Relaxed structures from a DFT study of one CO2 molecule in organosilicate glass (SiCOH) with two methyl groups to three Si (modelled as Si27C18O45H54)

They can include metastable forms, forms that only their symmetry keeps from distorting, and reference structures, such as a clean host or a free molecule. Many lattices were held, and may come from another functional. Learned potentials proposed many of the starting structures, and made any amorphous part.

A cell of the film with one added CO2 (19 C, 54 H, 47 O and 27 Si atoms), relaxed in r2SCAN+rVV10:
147
Lattice="12.2926 -0.1886 -0.4651 -0.1906 12.2777 -0.1508 -0.4662 -0.141 12.1896" pbc="T T T"
O 11.067 10.457 -0.25
O 5.137 8.93 -0.16
O 10.456 2.598 -0.002
Si 2.154 11.333 -0.011
Si 5.008 0.51 0.064
H 9.042 5.216 0.077
H 3.765 6.278 0.184
H 2.071 6.777 0.163
O 0.778 2.483 0.265
Si 3.598 8.698 0.296
H 8.731 12.105 0.347
H 10.779 5.313 0.359
O 3.553 0.039 0.594
O 5.421 3.639 0.623
Si 11.792 2.084 0.774
O 7.938 2.736 0.766
C 9.803 5.587 0.771
Si 9.635 7.394 0.941
Si 11.832 11.219 0.947
O 7.126 10.219 0.976
O 11.632 0.499 1.091
O 1.136 11.215 1.235
O 5.864 1.146 1.294
Si 6.464 2.668 1.417
O 8.122 7.801 1.409
H 9.67 5.057 1.717
O 3.452 8.917 1.888
O 10.666 8.034 2.054
Si 7.639 9.187 2.113
C 12.037 2.997 2.355
O 11.421 10.578 2.37
H -0.114 4.258 2.658
H 7.399 0.096 2.949
H 1.879 6.393 2.886
H 0.738 7.75 2.93
O 8.933 9.82 2.865
H 11.173 2.86 3.014
O 6.557 3.107 2.957
Si 10.504 9.382 2.978
H 2.508 0.471 3.065
H 3.507 3.392 3.09
O 6.458 8.935 3.162
H 0.632 2.797 3.333
C 1.62 7.319 3.412
Si 3.063 8.457 3.396
H 4.13 5.004 3.492
H 9.012 4.477 3.792
C 3.999 3.985 3.87
C 7.617 0.168 4.018
O 4.336 7.645 4.015
C 2.296 0.339 4.129
H 1.23 0.113 4.246
H 8.258 1.043 4.179
H 7.994 11.559 4.157
Si 5.633 3.262 4.306
O 2.764 9.802 4.256
O 6.761 6.621 4.355
H 1.349 7.041 4.436
Si 5.888 7.993 4.359
O 4.735 11.556 4.38
H 2.51 1.282 4.646
H 9.759 5.898 4.552
H 3.33 4.034 4.735
C 9.108 5.035 4.73
C 11 9.106 4.723
Si 3.157 11.309 4.728
Si 6.093 0.301 5.027
O 5.46 1.806 4.996
H 10.43 8.294 5.186
O 6.47 4.197 5.336
Si 7.431 5.508 5.332
H -0.226 9.057 5.255
H 10.821 10.017 5.305
H 9.595 4.376 5.458
O 11.887 2.531 5.895
H 5.346 9.746 5.938
O 0.807 4.692 6.034
C 5.969 8.85 5.971
C 0.202 3.705 6.195
H 6.986 9.156 6.228
O 2.972 11.389 6.338
O 6.483 -0.046 6.566
H 8.423 2.174 6.645
H 4.465 5.247 6.706
O 7.494 6.112 6.83
H 5.605 8.209 6.779
H 11.863 0.322 7.309
H 3.581 3.863 7.37
C 4.068 4.811 7.626
C 8.85 2.176 7.653
H 9.524 3.035 7.732
H 3.241 8.634 7.745
H 11.781 10.929 7.739
H 9.452 1.269 7.763
Si 3.169 11.072 7.911
H 3.302 5.487 8.021
H 1.582 9.197 7.981
Si 6.193 11.818 7.965
C 11.753 11.978 8.055
C 2.621 9.355 8.29
O 7.299 10.677 8.283
O 4.73 11.248 8.321
O 6.428 3.383 8.433
H 9.964 5.883 8.412
Si 7.587 6.463 8.413
O 7.603 8.076 8.559
H 11.034 -0.169 8.803
O 2.51 -0.094 8.887
Si 7.494 2.257 8.899
Si 5.38 4.536 8.884
O 6.721 0.831 9.026
C 9.132 5.744 9.111
O 6.24 5.9 9.146
H 9.027 4.675 9.31
H 11.417 7.723 9.287
Si 7.694 9.496 9.306
H 2.695 9.139 9.359
Si 1.146 0.315 9.654
H 0.644 4.904 9.674
H 11.426 3.952 9.751
O 9.219 9.749 9.787
O 1.204 1.905 9.985
C 11.725 8.458 10.038
H 0.004 9.432 10.003
H 9.4 6.223 10.056
O 4.669 4.083 10.27
O 8.069 2.651 10.378
C 0.134 4.453 10.533
O 6.703 9.498 10.575
H 2.59 6.765 10.882
Si 10.245 9.135 10.888
O 0.883 11.783 10.916
H 9.188 -0.213 11.081
H 7.436 -0.116 11.246
O 4.369 1.56 11.153
Si 1.066 3.003 11.178
H 0.108 8.15 11.204
H 0.01 5.232 11.291
Si 4.128 3.155 11.451
O 5.1 11.366 11.478
C 8.38 0.169 11.71
O 2.556 3.434 11.679
O 9.474 7.949 11.691
Si 8.475 1.99 11.814
O 2.247 9.732 11.773
Si 5.784 9.932 11.809
C 2.601 6.879 11.971

A cell of the film with one added CO2 (19 C, 54 H, 47 O and 27 Si atoms), relaxed in r2SCAN+rVV10:
147
Lattice="12.2926 -0.1886 -0.4651 -0.1906 12.2777 -0.1508 -0.4662 -0.141 12.1896" pbc="T T T"
O 9.948 8.119 -0.357
O 11 10.527 -0.267
Si 6.295 10.037 -0.19
O 10.461 2.657 -0.125
Si 2.243 11.363 -0.078
Si 5.084 0.483 0.134
O 0.753 2.386 0.06
Si 3.584 8.586 0.202
O 5.153 9.012 0.298
H 8.764 12.11 0.283
H 9.254 5.176 0.389
H 10.993 5.44 0.444
Si 11.803 2.133 0.637
O 5.502 3.605 0.612
C 6.321 6.244 0.579
O 3.626 0.022 0.654
O 8.008 2.734 0.802
Si 11.826 11.308 0.876
O 11.583 0.576 1.037
C 10.055 5.64 0.97
O 7.331 10.205 1.046
Si 9.783 7.436 1.108
O 1.111 11.333 1.06
O 5.934 1.138 1.356
Si 6.534 2.659 1.452
O 5.62 6.348 1.508
O 8.284 7.802 1.665
O 3.001 8.254 1.669
H 10.098 5.147 1.943
O 10.841 8.139 2.154
Si 7.797 9.239 2.266
O 11.523 10.698 2.338
H 0.151 4.324 2.404
C -0.105 3.283 2.622
H 11.343 3.092 2.854
H 7.552 0.126 3.025
H 2.592 0.608 3.001
O 6.612 3.125 2.983
H 3.578 3.3 3.032
Si 10.677 9.509 3.044
O 9.088 9.898 2.997
H 0.752 2.825 3.128
Si 3.01 8.327 3.293
O 6.59 9.059 3.298
H 4.129 4.935 3.438
H 0.662 7.582 3.512
H 8.944 4.518 3.708
H 1.815 6.252 3.688
O 2.885 9.885 3.745
C 4.016 3.916 3.826
O 4.397 7.69 3.845
C 1.628 7.302 3.939
C 2.374 0.378 4.049
H 1.311 0.128 4.133
C 7.726 0.214 4.101
H 8.326 1.114 4.274
Si 5.664 3.264 4.321
O 4.818 11.592 4.288
H 8.125 11.629 4.267
O 6.783 6.683 4.389
Si 5.892 8.039 4.361
H 9.738 5.903 4.485
Si 3.232 11.275 4.506
H 2.569 1.273 4.651
H 3.312 3.938 4.663
C 9.086 5.041 4.659
C 11.258 9.322 4.774
Si 6.154 0.3 5.044
O 5.543 1.816 5.043
H 1.563 7.37 5.031
O 6.44 4.255 5.344
H 9.598 4.359 5.346
Si 7.444 5.538 5.328
H 10.817 8.448 5.263
H 0.056 9.419 5.277
H 10.975 10.21 5.351
C 5.799 8.805 6.019
H 5.145 9.679 5.995
O 2.98 11.072 6.101
H 6.781 9.125 6.373
O 6.464 -0.132 6.583
H 8.352 2.192 6.649
H 4.193 4.981 6.656
O 7.586 6.105 6.835
H 5.398 8.098 6.752
H 3.398 3.592 7.433
H 11.555 0.514 7.55
C 3.85 4.573 7.612
H 9.319 1.196 7.747
C 8.769 2.136 7.66
Si 3.026 11.044 7.716
H 9.479 2.961 7.779
H 1.49 9.138 7.898
H 3.074 5.239 8.006
H 3.18 8.617 7.986
Si 6.052 11.802 7.989
H 11.363 11.154 8.073
C 2.474 9.391 8.309
O 4.53 11.344 8.255
O 2.246 -0.045 8.413
O 6.355 3.368 8.38
Si 7.443 6.434 8.416
O 7.07 10.628 8.442
C 11.741 -0.07 8.457
O 7.448 8.046 8.583
Si 5.237 4.458 8.81
H 9.801 5.954 8.758
Si 7.398 2.24 8.886
O 5.989 5.898 8.933
O 6.602 0.829 9.022
H 11.008 0.232 9.213
C 8.885 5.733 9.318
H 11.367 7.707 9.378
H 2.408 9.357 9.4
Si 7.526 9.421 9.404
Si 1.163 0.396 9.529
H 8.823 4.652 9.457
H 11.571 4.087 9.742
H 0.824 4.982 9.688
O 1.394 1.973 9.87
O 9.056 9.688 9.869
H -0.126 9.476 9.98
C 11.641 8.508 10.073
O 4.641 4.024 10.26
H 8.976 6.184 10.309
O 7.95 2.652 10.37
C 0.297 4.52 10.529
H 3.721 7.046 10.477
H 1.97 7.042 10.727
O 6.566 9.313 10.7
O 1.193 11.8 10.731
Si 10.156 9.154 10.938
H 9.196 -0.177 11.01
Si 1.157 3.001 11.11
H 7.448 -0.099 11.198
O 4.441 1.502 11.19
C 2.935 7.021 11.241
H 0.224 5.265 11.329
H 0.055 8.286 11.267
Si 4.174 3.095 11.47
O 5.195 11.332 11.589
C 8.394 0.19 11.657
Si 8.472 2.01 11.776
O 2.608 3.357 11.767
O 6.544 5.999 11.831
H 3.01 6.067 11.772
O 2.313 9.735 11.802

A cell of the film with one added CO2 (19 C, 54 H, 47 O and 27 Si atoms), relaxed in r2SCAN+rVV10:
147
Lattice="12.2926 -0.1886 -0.4651 -0.1906 12.2777 -0.1508 -0.4662 -0.141 12.1896" pbc="T T T"
O 10.07 8.109 -0.464
Si 8.834 2.234 -0.306
Si 6.314 10.055 -0.258
C 3.227 6.938 -0.144
Si 2.191 11.224 -0.086
O 10.327 2.789 0.016
Si 4.987 0.468 0.149
H 2.196 6.682 0.123
O 5.221 8.923 0.085
O 0.644 3.213 0.239
O 11.9 0.687 0.28
H 3.885 6.222 0.362
Si 3.65 8.643 0.376
Si 11.789 11.411 0.516
O 3.534 -0.061 0.635
H 9.015 -0.07 0.559
Si 11.76 2.276 0.594
O 5.323 3.624 0.628
H 9.702 5.199 0.727
H 11.402 5.674 0.722
O 7.849 2.787 0.876
O 7.302 10.214 1.014
O 1.044 11.107 1.049
Si 9.959 7.61 1.077
C 10.435 5.852 1.208
O 5.786 1.163 1.385
Si 6.358 2.7 1.484
O 8.428 7.873 1.593
O 3.308 8.906 1.932
O 10.941 8.548 2.008
O 11.116 11.192 1.969
Si 7.801 9.244 2.213
H 10.517 5.545 2.253
C 11.918 2.604 2.396
H 11.861 3.673 2.617
H 2.633 0.35 2.851
H 11.117 2.099 2.948
Si 10.625 9.916 2.858
H 7.498 0.282 3.031
O 6.405 3.182 3.012
H 3.439 3.422 3.043
O 9 9.99 3.023
H 1.78 6.416 3.106
H 0.582 2.416 3.236
O 6.56 8.95 3.176
H 0.709 7.818 3.282
Si 3.082 8.453 3.471
H 8.769 4.434 3.59
H 3.914 5.018 3.648
C 1.623 7.35 3.658
C 2.37 0.284 3.909
C 3.832 3.958 3.915
O 4.408 7.634 3.949
H 1.31 0.022 3.986
C 7.678 0.378 4.105
H 8.235 1.306 4.277
O 2.888 9.809 4.346
O 4.826 11.609 4.328
H 8.115 11.817 4.264
H 2.515 1.269 4.367
Si 5.494 3.31 4.37
O 6.827 6.668 4.408
Si 5.937 8.02 4.356
H 9.71 5.657 4.458
C 11.475 9.951 4.479
C 8.98 4.85 4.581
H 3.104 3.865 4.725
H 1.471 7.088 4.711
Si 3.243 11.367 4.659
H 0.261 9.99 4.819
H 11.322 10.923 4.962
Si 6.115 0.386 5.067
O 5.396 1.853 5.074
H 9.443 4.069 5.192
H 11.09 9.181 5.153
Si 7.418 5.471 5.329
O 6.292 4.297 5.386
H 5.322 9.804 5.87
C 5.931 8.903 5.95
H 6.938 9.203 6.249
O 3.022 11.614 6.247
O 6.472 -0.014 6.602
H 3.973 4.658 6.652
H 5.519 8.28 6.749
O 7.7 6.029 6.831
O 10.155 7.882 6.915
H 8.808 1.687 6.953
O 11.02 5.713 7.019
C 10.579 6.794 6.965
H 11.641 0.37 7.427
H 3.497 3.124 7.416
C 3.774 4.167 7.607
H 11.791 10.953 7.639
H 9.38 3.203 7.668
H 3.123 8.879 7.741
H 1.46 9.476 7.745
Si 3.087 11.315 7.834
C 9.017 2.196 7.9
Si 6.143 11.839 7.997
H 2.919 4.669 8.071
C 11.666 11.945 8.087
C 2.451 9.621 8.188
O 6.446 3.286 8.299
O 7.136 10.602 8.305
H 9.826 1.656 8.401
Si 7.321 6.386 8.375
O 4.624 11.43 8.35
O 7.229 7.993 8.541
O 2.403 0.204 8.714
Si 5.234 4.286 8.713
O 5.837 5.799 8.703
H 10.789 11.896 8.742
Si 7.506 2.251 8.954
O 6.801 0.793 9.079
H 0.876 4.806 9.154
H 8.926 4.72 9.289
H 2.386 9.42 9.261
Si 7.532 9.385 9.281
H 11.588 4.261 9.39
C 8.621 5.743 9.511
H 9.514 6.375 9.478
H 11.515 7.427 9.453
Si 1.072 0.359 9.632
H -0.217 9.262 9.566
O 9.108 9.488 9.619
C 11.72 8.409 9.892
O 0.938 1.89 10.136
C 0.346 4.644 10.097
O 4.796 3.93 10.234
O 7.866 2.731 10.471
H 8.258 5.763 10.544
O 6.674 9.458 10.641
H 0.388 5.57 10.676
Si 10.225 9.084 10.721
O 1.051 11.659 10.767
H 2.886 6.653 10.968
H 9.118 -0.078 11.075
Si 1.022 3.227 11.052
H 0.248 8.471 11.071
O 4.326 1.483 11.207
H 7.392 -0.068 11.413
Si 4.122 3.098 11.415
O 2.562 3.463 11.509
O 10.558 10.421 11.573
O 5.144 11.34 11.612
O 2.332 9.63 11.744
C 8.36 0.268 11.783

A cell of the film with one added CO2 (19 C, 54 H, 47 O and 27 Si atoms), relaxed in r2SCAN+rVV10:
147
Lattice="12.2926 -0.1886 -0.4651 -0.1906 12.2777 -0.1508 -0.4662 -0.141 12.1896" pbc="T T T"
O 10.11 8.099 -0.455
Si 8.823 2.233 -0.296
C 3.245 6.927 -0.161
Si 6.315 10.051 -0.238
Si 2.193 11.214 -0.101
O 10.314 2.794 0.022
H 2.215 6.658 0.095
O 5.218 8.927 0.119
Si 4.984 0.46 0.16
O 11.905 0.694 0.222
O 0.624 3.238 0.213
H 3.907 6.215 0.346
Si 3.645 8.631 0.378
Si 11.781 11.421 0.473
O 3.343 12.199 0.489
H 9.024 -0.074 0.56
Si 11.757 2.278 0.571
O 5.316 3.618 0.634
H 9.767 5.203 0.762
H 11.462 5.693 0.789
O 7.84 2.779 0.89
O 7.314 10.214 1.024
O 1.032 11.107 1.021
Si 9.997 7.62 1.093
C 10.484 5.867 1.252
O 5.774 1.159 1.401
Si 6.348 2.696 1.495
O 8.463 7.883 1.601
O 3.271 8.878 1.928
O 11.099 11.222 1.925
O 10.972 8.577 2.013
Si 7.825 9.248 2.222
H 10.546 5.575 2.303
C 11.934 2.575 2.375
H 11.862 3.639 2.615
H 2.673 0.337 2.822
Si 10.643 9.953 2.844
H 11.149 2.047 2.929
H 7.527 0.308 3.044
O 6.394 3.182 3.021
H 3.435 3.408 3.043
O 9.019 10.005 3.029
H 0.609 2.397 3.197
H 1.768 6.406 3.157
O 6.588 8.944 3.185
H 0.711 7.815 3.355
Si 3.088 8.439 3.477
H 8.779 4.395 3.627
H 3.893 5.002 3.665
C 1.632 7.343 3.71
H 1.342 0.012 3.946
C 2.402 0.275 3.877
C 3.817 3.94 3.923
O 4.426 7.625 3.929
C 7.7 0.395 4.12
H 2.542 1.261 4.333
H 8.252 1.325 4.304
O 2.917 9.804 4.344
O 4.855 11.604 4.32
H 8.14 11.834 4.274
Si 5.483 3.303 4.38
O 6.842 6.657 4.409
Si 5.952 8.009 4.353
H 9.716 5.618 4.5
C 11.513 10.029 4.453
C 8.977 4.818 4.617
Si 3.27 11.365 4.643
H 3.084 3.834 4.726
H 1.506 7.086 4.768
H 0.296 10.058 4.785
H 11.372 11.015 4.91
Si 6.132 0.384 5.074
O 5.4 1.846 5.086
H 9.425 4.039 5.243
H 11.131 9.281 5.151
Si 7.412 5.459 5.342
O 6.272 4.297 5.396
C 5.931 8.889 5.949
H 5.33 9.795 5.862
O 3.039 11.627 6.227
H 6.936 9.179 6.261
O 6.483 -0.024 6.608
H 3.938 4.586 6.653
H 5.504 8.268 6.741
O 7.686 6.022 6.844
O 10.017 8.009 6.811
C 10.466 6.938 6.942
H 8.83 1.692 6.975
O 10.938 5.877 7.076
H 11.619 0.379 7.439
H 3.501 3.045 7.429
C 3.754 4.096 7.611
H 11.78 10.961 7.631
H 9.385 3.209 7.703
H 3.104 8.894 7.713
H 1.445 9.501 7.721
Si 3.084 11.329 7.815
C 9.025 2.199 7.927
Si 6.14 11.834 8.003
H 2.889 4.58 8.076
C 11.658 11.948 8.09
C 2.438 9.639 8.164
O 6.444 3.273 8.299
O 7.119 10.588 8.321
O 4.615 11.44 8.349
H 9.831 1.661 8.435
Si 7.281 6.373 8.383
O 7.175 7.979 8.552
O 2.394 0.223 8.68
Si 5.216 4.256 8.709
O 5.793 5.779 8.682
H 10.791 11.891 8.757
Si 7.503 2.245 8.965
O 6.804 0.784 9.086
H 0.902 4.813 9.13
H 2.373 9.434 9.237
H 11.606 4.271 9.348
H 8.882 4.721 9.333
Si 7.507 9.364 9.291
H 11.502 7.43 9.399
C 8.569 5.745 9.539
H 9.461 6.379 9.507
H -0.23 9.271 9.533
Si 1.074 0.364 9.617
O 9.087 9.443 9.615
C 11.713 8.405 9.852
O 0.937 1.892 10.129
C 0.362 4.652 10.067
O 4.793 3.912 10.236
O 7.846 2.728 10.484
H 0.398 5.579 10.645
H 8.196 5.775 10.568
Si 10.227 9.071 10.704
O 6.665 9.443 10.66
O 1.08 11.656 10.742
Si 1.02 3.235 11.036
H 2.915 6.651 10.951
H 0.248 8.453 11.019
H 9.111 -0.072 11.071
O 4.319 1.473 11.218
H 7.388 -0.073 11.426
Si 4.116 3.088 11.421
O 2.557 3.458 11.511
O 10.556 10.425 11.53
O 5.15 11.337 11.626
O 2.331 9.617 11.738
C 8.357 0.267 11.788

A cell of the film with one added CO2 (19 C, 54 H, 47 O and 27 Si atoms), relaxed in r2SCAN+rVV10:
147
Lattice="12.2926 -0.1886 -0.4651 -0.1906 12.2777 -0.1508 -0.4662 -0.141 12.1896" pbc="T T T"
O 10.09 8.11 -0.461
Si 8.826 2.241 -0.298
Si 6.311 10.055 -0.252
C 3.229 6.935 -0.153
Si 2.189 11.223 -0.09
O 10.317 2.799 0.029
H 2.198 6.675 0.109
O 5.216 8.925 0.095
Si 4.983 0.466 0.155
O 0.628 3.234 0.216
O 11.901 0.699 0.254
H 3.887 6.22 0.353
Si 3.645 8.639 0.377
Si 11.782 11.424 0.498
O 3.342 12.21 0.49
H 9.014 -0.062 0.568
Si 11.759 2.286 0.583
O 5.305 3.622 0.635
H 9.73 5.207 0.75
H 11.429 5.686 0.75
O 7.835 2.795 0.879
O 7.303 10.216 1.017
O 1.035 11.114 1.038
Si 9.978 7.62 1.083
C 10.459 5.865 1.229
O 5.779 1.163 1.392
Si 6.346 2.703 1.489
O 8.444 7.882 1.594
O 3.294 8.893 1.931
O 11.104 11.215 1.949
O 10.955 8.57 2.009
Si 7.809 9.248 2.215
H 10.536 5.568 2.278
C 11.941 2.603 2.383
H 11.882 3.671 2.611
H 2.654 0.346 2.839
Si 10.63 9.94 2.85
H 11.151 2.091 2.945
H 7.51 0.3 3.036
O 6.394 3.185 3.016
H 3.433 3.421 3.048
O 9.005 10.002 3.023
H 1.772 6.414 3.127
H 0.612 2.418 3.207
O 6.571 8.946 3.178
H 0.71 7.821 3.316
Si 3.086 8.447 3.475
H 8.769 4.405 3.611
H 3.898 5.014 3.667
C 1.627 7.349 3.682
C 2.388 0.282 3.896
C 3.821 3.952 3.925
O 4.416 7.629 3.942
H 1.327 0.022 3.97
C 7.688 0.39 4.112
H 8.243 1.319 4.289
O 2.902 9.808 4.346
O 4.841 11.607 4.327
H 8.126 11.829 4.266
H 2.533 1.267 4.353
Si 5.486 3.309 4.377
O 6.836 6.663 4.408
Si 5.945 8.015 4.354
H 9.711 5.636 4.469
C 11.489 9.992 4.466
C 8.978 4.832 4.598
H 3.091 3.848 4.732
H 1.486 7.086 4.736
Si 3.257 11.367 4.654
H 0.275 10.038 4.799
H 11.333 10.965 4.944
Si 6.123 0.388 5.071
O 5.396 1.852 5.08
H 11.115 9.224 5.146
H 9.436 4.057 5.22
Si 7.416 5.466 5.336
O 6.282 4.299 5.392
C 5.935 8.898 5.949
H 5.332 9.804 5.864
O 3.031 11.62 6.24
H 6.942 9.192 6.252
O 6.479 -0.013 6.606
H 3.962 4.627 6.657
H 5.515 8.279 6.745
O 7.695 6.027 6.837
O 10.1 7.959 6.87
H 8.822 1.696 6.962
O 10.974 5.798 7.047
C 10.528 6.875 6.956
H 11.629 0.371 7.432
H 3.489 3.1 7.436
C 3.767 4.144 7.616
H 11.789 10.953 7.629
H 9.386 3.212 7.685
H 3.123 8.889 7.737
H 1.46 9.486 7.74
Si 3.087 11.325 7.828
C 9.025 2.203 7.912
Si 6.143 11.841 8.001
H 2.913 4.65 8.079
C 11.662 11.941 8.086
C 2.452 9.632 8.183
O 6.446 3.281 8.299
O 7.127 10.597 8.311
H 9.833 1.664 8.416
Si 7.308 6.383 8.38
O 4.621 11.444 8.352
O 7.208 7.989 8.546
O 2.397 0.215 8.698
Si 5.23 4.274 8.716
O 5.824 5.791 8.7
H 10.788 11.884 8.745
Si 7.509 2.251 8.959
O 6.81 0.791 9.083
H 0.882 4.802 9.123
H 8.903 4.722 9.322
H 2.386 9.431 9.257
Si 7.521 9.379 9.285
H 11.592 4.27 9.359
H 11.509 7.45 9.41
C 8.605 5.751 9.524
H 9.503 6.374 9.476
Si 1.07 0.361 9.623
H -0.213 9.29 9.565
O 9.098 9.474 9.617
C 11.719 8.42 9.873
O 0.929 1.892 10.127
C 0.35 4.649 10.067
O 4.801 3.922 10.239
O 7.862 2.734 10.476
H 0.396 5.58 10.639
H 8.245 5.794 10.557
O 6.669 9.454 10.648
Si 10.226 9.086 10.714
O 1.064 11.662 10.757
Si 1.015 3.235 11.033
H 2.893 6.655 10.959
H 0.245 8.46 11.049
H 9.112 -0.069 11.082
O 4.318 1.48 11.213
H 7.386 -0.063 11.426
Si 4.114 3.095 11.417
O 2.555 3.464 11.496
O 10.554 10.431 11.555
O 5.143 11.341 11.617
O 2.326 9.627 11.745
C 8.355 0.275 11.793

A cell of the film with one added CO2 (19 C, 54 H, 47 O and 27 Si atoms), relaxed in r2SCAN+rVV10:
147
Lattice="12.2926 -0.1886 -0.4651 -0.1906 12.2777 -0.1508 -0.4662 -0.141 12.1896" pbc="T T T"
O 10.084 8.12 -0.456
Si 8.825 2.242 -0.299
Si 6.306 10.043 -0.254
C 3.208 6.938 -0.144
Si 2.186 11.228 -0.084
O 10.315 2.801 0.027
H 2.176 6.686 0.121
O 5.208 8.917 0.095
Si 4.986 0.462 0.154
O 0.625 3.243 0.213
O 11.904 0.704 0.254
H 3.864 6.22 0.361
Si 3.636 8.64 0.38
Si 11.783 11.43 0.501
O 3.533 -0.064 0.643
H 9.01 -0.058 0.576
Si 11.758 2.292 0.581
O 5.303 3.618 0.636
H 11.451 5.711 0.719
H 9.761 5.205 0.765
O 7.835 2.799 0.876
O 7.303 10.198 1.012
O 1.035 11.119 1.047
Si 9.986 7.624 1.087
C 10.493 5.875 1.224
O 5.786 1.159 1.389
Si 6.347 2.7 1.488
O 8.452 7.871 1.607
O 3.288 8.902 1.934
O 10.958 8.579 2.012
O 11.099 11.223 1.951
Si 7.809 9.239 2.216
H 10.604 5.582 2.27
C 11.939 2.608 2.382
H 11.877 3.675 2.612
H 2.646 0.354 2.851
H 11.151 2.092 2.943
Si 10.625 9.949 2.852
H 7.499 0.285 3.041
O 6.396 3.18 3.016
O 9.001 10.003 3.022
H 3.441 3.441 3.052
H 1.77 6.415 3.112
H 0.612 2.426 3.205
O 6.571 8.939 3.18
H 0.702 7.816 3.308
Si 3.075 8.449 3.475
H 8.776 4.435 3.589
H 3.917 5.029 3.677
C 1.62 7.345 3.672
C 2.374 0.282 3.907
C 3.832 3.966 3.931
O 4.407 7.633 3.941
H 1.314 0.019 3.973
C 7.676 0.381 4.116
H 8.23 1.312 4.289
O 4.827 11.604 4.331
H 8.116 11.822 4.275
H 2.514 1.265 4.371
Si 5.492 3.307 4.379
O 6.817 6.656 4.413
Si 5.935 8.013 4.356
O 2.886 9.806 4.35
H 9.706 5.67 4.45
C 11.477 10.005 4.472
C 8.985 4.855 4.578
H 3.101 3.864 4.738
H 1.477 7.076 4.725
Si 3.243 11.364 4.66
H 0.257 10.006 4.818
H 11.356 10.995 4.926
Si 6.111 0.383 5.074
O 5.387 1.848 5.078
H 9.459 4.081 5.189
H 11.067 9.269 5.167
Si 7.421 5.465 5.332
O 6.303 4.283 5.396
H 5.307 9.793 5.871
C 5.923 8.896 5.951
O 3.021 11.614 6.247
H 6.927 9.202 6.251
O 6.465 -0.015 6.61
H 3.984 4.637 6.652
H 5.514 8.27 6.749
O 7.707 6.022 6.833
C 10.591 6.835 6.941
O 10.162 7.922 6.892
H 8.811 1.675 6.961
O 11.038 5.757 6.994
H 11.623 0.365 7.435
H 3.467 3.132 7.449
C 3.772 4.171 7.617
H 11.783 10.949 7.636
H 9.379 3.195 7.673
H 1.456 9.475 7.742
H 3.121 8.884 7.754
Si 3.078 11.319 7.835
C 9.017 2.188 7.907
Si 6.134 11.836 8.005
H 2.931 4.707 8.069
C 11.655 11.937 8.091
C 2.444 9.627 8.192
O 6.44 3.27 8.298
O 7.118 10.591 8.308
H 9.825 1.65 8.412
Si 7.328 6.378 8.378
O 4.613 11.439 8.358
O 7.227 7.984 8.542
O 2.389 0.211 8.704
Si 5.236 4.277 8.719
O 5.847 5.786 8.71
H 10.781 11.881 8.749
Si 7.504 2.243 8.959
O 6.804 0.784 9.089
H 0.885 4.782 9.108
H 8.944 4.721 9.288
H 2.37 9.43 9.266
Si 7.519 9.376 9.284
H 11.597 4.284 9.362
H 11.506 7.436 9.441
C 8.636 5.743 9.509
H 9.526 6.378 9.467
H -0.245 9.273 9.535
Si 1.062 0.36 9.628
O 9.093 9.488 9.625
C 11.711 8.421 9.871
O 0.92 1.891 10.127
C 0.361 4.65 10.058
O 4.8 3.921 10.24
O 7.862 2.732 10.473
H 8.28 5.764 10.544
H 0.426 5.586 10.619
O 6.657 9.442 10.642
Si 10.223 9.093 10.717
O 1.056 11.666 10.765
Si 1.014 3.236 11.031
H 2.867 6.655 10.967
H 0.252 8.494 11.036
H 9.109 -0.074 11.09
O 4.322 1.476 11.211
H 7.384 -0.064 11.432
Si 4.114 3.09 11.416
O 2.554 3.456 11.495
O 10.558 10.437 11.557
O 5.141 11.333 11.62
O 2.322 9.631 11.748
C 8.352 0.275 11.799
